Relaxed point defects in Rb5CuLi4Mg2Zn3TeS9 (Imm2)

Each is one defect in a periodic cell, named by the atoms that it adds and removes. Nearby atoms may have rearranged, and its site needn't be the most stable one. Unless it was free, the lattice is the bulk crystal's, which may come from another functional.

P in place of one S atom (Cu3Li12Mg6PRb15S26Te3Zn9, charge -1), loosely relaxed in r2SCAN+rVV10:
75
Lattice="0 12.1174 0 -10.1218 6.0587 6.8579 10.1218 6.0587 6.8579" pbc="T T T"
Rb -0.009 4.036 0.021
Rb -0.009 8.078 0.022
Rb 0 12.113 0.011
S 2.038 2.024 2.046
S 2.063 6.057 2.049
S 2.038 10.093 2.047
S -2.035 2.02 2.071
S -1.978 6.057 2.077
S -2.034 10.097 2.074
Cu 0.029 6.06 3.341
Cu 0.002 10.092 3.341
Cu 0.001 14.139 3.341
Mg -2.111 4.042 3.429
Mg 2.118 4.04 3.398
Mg -2.113 8.073 3.428
Mg 2.118 8.076 3.398
Mg -2.119 12.116 3.417
Mg 2.112 12.117 3.385
Li -4.126 6.058 3.493
Li 4.136 6.059 3.486
Li -4.154 10.081 3.519
Li 4.136 10.098 3.471
Li -4.153 14.147 3.519
Li 4.136 14.138 3.471
S 4.144 12.119 4.747
S -4.118 8.093 4.832
S 4.144 8.08 4.786
S -4.141 12.113 4.812
S -4.116 16.135 4.83
S 4.142 16.156 4.787
Te 0.014 8.075 5.112
Te 0.007 12.111 5.099
Te 0.026 16.164 5.112
Rb -6.098 6.053 6.794
Rb -6.089 10.078 6.823
Rb -6.09 14.148 6.823
Rb 6.066 10.11 6.874
Rb 6.065 14.125 6.875
Rb 6.062 18.174 6.884
Rb -2.17 10.1 7.102
Rb 2.162 10.078 7.11
Rb -2.174 14.136 7.104
Rb 2.161 14.155 7.11
Rb -2.19 18.177 7.081
Rb 2.17 18.172 7.129
P 4.058 12.116 8.927
S -4.017 8.085 9.034
S -4.027 12.117 9.043
S -4.017 16.151 9.035
S -0.003 8.074 9.094
S 4.031 8.053 9.058
S -0.047 12.114 9.097
S -0.003 16.153 9.093
S 4.03 16.176 9.059
Zn 4.024 10.221 10.27
Li 2.023 12.113 10.338
Zn 4.021 14.009 10.269
Zn -3.995 18.178 10.35
Zn 4.001 18.175 10.349
Zn -3.996 10.097 10.368
Zn 0.008 10.102 10.394
Li -2.021 12.114 10.399
Zn -3.996 14.139 10.366
Zn 0.007 14.123 10.394
Li 2.024 16.134 10.392
Li -2.004 16.151 10.386
Zn 0.006 18.171 10.374
Li -2.005 20.196 10.386
Li 2.025 20.213 10.392
S -2.026 14.136 11.69
S 1.986 14.141 11.694
S -2.015 18.173 11.674
S 2.004 18.173 11.683
S -2.026 22.209 11.69
S 1.984 22.205 11.696

P in place of one S atom (Cu3Li12Mg6PRb15S26Te3Zn9, charge +1), relaxed in r2SCAN+rVV10:
75
Lattice="0 12.1174 0 -10.1218 6.0587 6.8579 10.1218 6.0587 6.8579" pbc="T T T"
Rb -0.003 8.076 0.033
Rb -0.019 12.128 0.038
S -2.082 2.102 1.997
S -1.892 6.278 2.014
S 2.013 2.043 2.081
S 2.053 6.061 2.087
S 2.065 10.122 2.056
S -1.994 10.244 2.062
Mg -2.121 4.187 3.184
Li -4.229 14.201 3.265
Cu -0.028 14.174 3.319
Mg 2.053 4.052 3.445
Cu 0.056 6.124 3.4
Li -3.74 6.508 3.401
Mg 2.149 8.101 3.402
Mg -1.934 8.297 3.441
Cu 0.072 10.178 3.355
Mg 2.115 12.137 3.415
Mg -2.119 12.243 3.423
Li 4.126 6.048 3.504
Li 4.149 10.105 3.474
Li -4.096 10.181 3.503
Li 4.107 14.149 3.515
S -4.502 4.516 4.133
S 4.18 8.088 4.781
S 4.146 12.118 4.811
S -4.178 12.288 4.764
S 4.095 16.154 4.821
S -3.999 8.228 4.871
Te -0.006 12.168 5.117
Te -0.181 16.175 5.077
Te 0.106 8.132 5.167
Rb 6.071 6.045 6.831
Rb 6.132 10.081 6.759
Rb 6.135 14.172 6.845
Rb -10.093 10.087 6.866
Rb -6.06 10.102 6.899
Rb -6.118 14.085 6.899
Rb -6.068 18.19 6.876
Rb 2.255 10.12 7.024
Rb -2.138 10.114 7.139
Rb 2.187 14.147 7.106
Rb 2.126 18.036 7.075
Rb -2.148 18.265 7.143
Rb -2.08 14.063 7.229
S -4.025 12.086 9.046
S -4.021 16.145 8.991
S 3.861 20.005 8.972
S -4.062 8.071 9.058
S 0.113 12.048 9.119
S 4.053 16.028 9.108
S 0.029 16.077 9.087
S -0.055 20.115 9.085
P 4.385 11.77 9.401
Zn 3.499 9.77 10.206
Zn -3.989 14.114 10.339
Li -2.007 16.111 10.349
Zn -4.009 18.161 10.349
Zn -0.056 10.009 10.363
Zn -4.031 10.083 10.379
Li -1.981 12.076 10.369
Zn 0.042 14.077 10.4
Li 2.023 16.055 10.404
Zn -0.036 18.082 10.376
Zn 3.946 18.078 10.393
Li 1.845 19.989 10.42
Li -2.043 20.154 10.399
Zn 4.088 14.026 10.498
Li 2.023 12.024 10.575
S -1.992 14.097 11.643
S 2.04 14.078 11.745
S -2.031 18.12 11.667
S 1.975 18.061 11.71
S -2.043 22.187 11.673
S 1.874 22.044 11.767
